Relaxed structures: ZrPt5Sb

In ZrPt5Sb, every Pt atom was replaced by Cu, Ag or Au. Each began in the structure of ZrPt5Sb, and the atoms and the lattice relaxed within its symmetry.

ZrPt5Sb (P4/mmm), relaxed in AM05 (VASP):
{"group": "P4/mmm", "cell": {"a": 3.988, "c": 7.619}, "sites": [["Pt", "1c", 0.5, 0.5, 0], ["Pt", "4i", 0, 0.5, 0.2597], ["Sb", "1d", 0.5, 0.5, 0.5], ["Zr", "1a", 0, 0, 0]]}

ZrPt5Sb (P4/mmm), relaxed in r2SCAN+SOC (our DFT code):
{"group": "P4/mmm", "cell": {"a": 4.015, "c": 7.682}, "sites": [["Pt", "1c", 0.5, 0.5, 0], ["Pt", "4i", 0, 0.5, 0.26], ["Sb", "1d", 0.5, 0.5, 0.5], ["Zr", "1a", 0, 0, 0]]}

ZrPt5Sb (P4/mmm), relaxed in mBEEF (VASP):
{"group": "P4/mmm", "cell": {"a": 3.971, "c": 7.597}, "sites": [["Pt", "1c", 0.5, 0.5, 0], ["Pt", "4i", 0, 0.5, 0.2606], ["Sb", "1d", 0.5, 0.5, 0.5], ["Zr", "1a", 0, 0, 0]]}

ZrPt5Sb (P4/mmm), relaxed in rev-vdW-DF2 (CP2K):
{"group": "P4/mmm", "cell": {"a": 4.03, "c": 7.856}, "sites": [["Pt", "1c", 0.5, 0.5, 0], ["Pt", "4i", 0, 0.5, 0.2547], ["Sb", "1d", 0.5, 0.5, 0.5], ["Zr", "1a", 0, 0, 0]]}

ZrCu5Sb (P4/mmm), unstable to distortion according to a learned potential, relaxed in PBEsol (our DFT code):
{"group": "P4/mmm", "cell": {"a": 3.826, "c": 7.549}, "sites": [["Cu", "1c", 0.5, 0.5, 0], ["Cu", "4i", 0, 0.5, 0.2524], ["Sb", "1d", 0.5, 0.5, 0.5], ["Zr", "1a", 0, 0, 0]]}

ZrCu5Sb (P4/mmm), unstable to distortion according to a learned potential, relaxed in AM05 (VASP):
{"group": "P4/mmm", "cell": {"a": 3.831, "c": 7.551}, "sites": [["Cu", "1c", 0.5, 0.5, 0], ["Cu", "4i", 0, 0.5, 0.2527], ["Sb", "1d", 0.5, 0.5, 0.5], ["Zr", "1a", 0, 0, 0]]}

ZrCu5Sb (P4/mmm), unstable to distortion according to a learned potential, relaxed in r2SCAN+SOC (our DFT code):
{"group": "P4/mmm", "cell": {"a": 3.86, "c": 7.572}, "sites": [["Cu", "1c", 0.5, 0.5, 0], ["Cu", "4i", 0, 0.5, 0.2535], ["Sb", "1d", 0.5, 0.5, 0.5], ["Zr", "1a", 0, 0, 0]]}

ZrCu5Sb (P4/mmm), unstable to distortion according to a learned potential, relaxed in HSE06 (our DFT code):
{"group": "P4/mmm", "cell": {"a": 3.939, "c": 7.481}, "sites": [["Cu", "1c", 0.5, 0.5, 0], ["Cu", "4i", 0, 0.5, 0.2557], ["Sb", "1d", 0.5, 0.5, 0.5], ["Zr", "1a", 0, 0, 0]]}

ZrAg5Sb (P4/mmm), relaxed in PBEsol (our DFT code):
{"group": "P4/mmm", "cell": {"a": 4.165, "c": 8.049}, "sites": [["Ag", "1c", 0.5, 0.5, 0], ["Ag", "4i", 0, 0.5, 0.2547], ["Sb", "1d", 0.5, 0.5, 0.5], ["Zr", "1a", 0, 0, 0]]}

ZrAg5Sb (P4/mmm), relaxed in AM05 (VASP):
{"group": "P4/mmm", "cell": {"a": 4.165, "c": 8.042}, "sites": [["Ag", "1c", 0.5, 0.5, 0], ["Ag", "4i", 0, 0.5, 0.2549], ["Sb", "1d", 0.5, 0.5, 0.5], ["Zr", "1a", 0, 0, 0]]}

ZrAg5Sb (P4/mmm), relaxed in r2SCAN+SOC (our DFT code):
{"group": "P4/mmm", "cell": {"a": 4.22, "c": 8.118}, "sites": [["Ag", "1c", 0.5, 0.5, 0], ["Ag", "4i", 0, 0.5, 0.2549], ["Sb", "1d", 0.5, 0.5, 0.5], ["Zr", "1a", 0, 0, 0]]}

ZrAg5Sb (P4/mmm), relaxed in HSE06 (our DFT code):
{"group": "P4/mmm", "cell": {"a": 4.277, "c": 8.005}, "sites": [["Ag", "1c", 0.5, 0.5, 0], ["Ag", "4i", 0, 0.5, 0.2571], ["Sb", "1d", 0.5, 0.5, 0.5], ["Zr", "1a", 0, 0, 0]]}

ZrAu5Sb (P4/mmm), relaxed in PBEsol (our DFT code):
{"group": "P4/mmm", "cell": {"a": 4.154, "c": 8.08}, "sites": [["Au", "1c", 0.5, 0.5, 0], ["Au", "4i", 0, 0.5, 0.2511], ["Sb", "1d", 0.5, 0.5, 0.5], ["Zr", "1a", 0, 0, 0]]}

ZrAu5Sb (P4/mmm), relaxed in AM05 (VASP):
{"group": "P4/mmm", "cell": {"a": 4.149, "c": 8.062}, "sites": [["Au", "1c", 0.5, 0.5, 0], ["Au", "4i", 0, 0.5, 0.2513], ["Sb", "1d", 0.5, 0.5, 0.5], ["Zr", "1a", 0, 0, 0]]}

ZrAu5Sb (P4/mmm), relaxed in r2SCAN+SOC (our DFT code):
{"group": "P4/mmm", "cell": {"a": 4.192, "c": 8.088}, "sites": [["Au", "1c", 0.5, 0.5, 0], ["Au", "4i", 0, 0.5, 0.2511], ["Sb", "1d", 0.5, 0.5, 0.5], ["Zr", "1a", 0, 0, 0]]}

ZrAu5Sb (P4/mmm), relaxed in mBEEF (VASP):
{"group": "P4/mmm", "cell": {"a": 4.161, "c": 8.007}, "sites": [["Au", "1c", 0.5, 0.5, 0], ["Au", "4i", 0, 0.5, 0.2533], ["Sb", "1d", 0.5, 0.5, 0.5], ["Zr", "1a", 0, 0, 0]]}

ZrAu5Sb (P4/mmm), relaxed in HSE06 (our DFT code):
{"group": "P4/mmm", "cell": {"a": 4.251, "c": 7.947}, "sites": [["Au", "1c", 0.5, 0.5, 0], ["Au", "4i", 0, 0.5, 0.2518], ["Sb", "1d", 0.5, 0.5, 0.5], ["Zr", "1a", 0, 0, 0]]}

ZrAu5Sb (P4/mmm), relaxed in rev-vdW-DF2 (CP2K):
{"group": "P4/mmm", "cell": {"a": 4.201, "c": 8.245}, "sites": [["Au", "1c", 0.5, 0.5, 0], ["Au", "4i", 0, 0.5, 0.2469], ["Sb", "1d", 0.5, 0.5, 0.5], ["Zr", "1a", 0, 0, 0]]}

ZrAu5Sb (P4/mmm), held on the lattice of ZrPt5Sb, relaxed in r2SCAN (our DFT code):
{"group": "P4/mmm", "cell": {"a": 4.024, "c": 7.662}, "sites": [["Au", "1c", 0.5, 0.5, 0], ["Au", "4i", 0, 0.5, 0.2604], ["Sb", "1d", 0.5, 0.5, 0.5], ["Zr", "1a", 0, 0, 0]]}

ZrAu5Sb (P4/mmm), held on the lattice of ZrPt5Sb, relaxed in PBEsol (our DFT code):
{"group": "P4/mmm", "cell": {"a": 3.995, "c": 7.643}, "sites": [["Au", "1c", 0.5, 0.5, 0], ["Au", "4i", 0, 0.5, 0.2595], ["Sb", "1d", 0.5, 0.5, 0.5], ["Zr", "1a", 0, 0, 0]]}

ZrAu5Sb (P4/mmm), held on the lattice of ZrPt5Sb, relaxed in AM05 (VASP):
{"group": "P4/mmm", "cell": {"a": 3.988, "c": 7.62}, "sites": [["Au", "1c", 0.5, 0.5, 0], ["Au", "4i", 0, 0.5, 0.2597], ["Sb", "1d", 0.5, 0.5, 0.5], ["Zr", "1a", 0, 0, 0]]}

ZrAu5Sb (P4/mmm), held on the lattice of ZrPt5Sb, relaxed in r2SCAN+SOC (our DFT code):
{"group": "P4/mmm", "cell": {"a": 4.015, "c": 7.682}, "sites": [["Au", "1c", 0.5, 0.5, 0], ["Au", "4i", 0, 0.5, 0.2598], ["Sb", "1d", 0.5, 0.5, 0.5], ["Zr", "1a", 0, 0, 0]]}

ZrAu5Sb (P4/mmm), held on the lattice of ZrPt5Sb, relaxed in HSE06 (our DFT code):
{"group": "P4/mmm", "cell": {"a": 4.02, "c": 7.593}, "sites": [["Au", "1c", 0.5, 0.5, 0], ["Au", "4i", 0, 0.5, 0.2609], ["Sb", "1d", 0.5, 0.5, 0.5], ["Zr", "1a", 0, 0, 0]]}
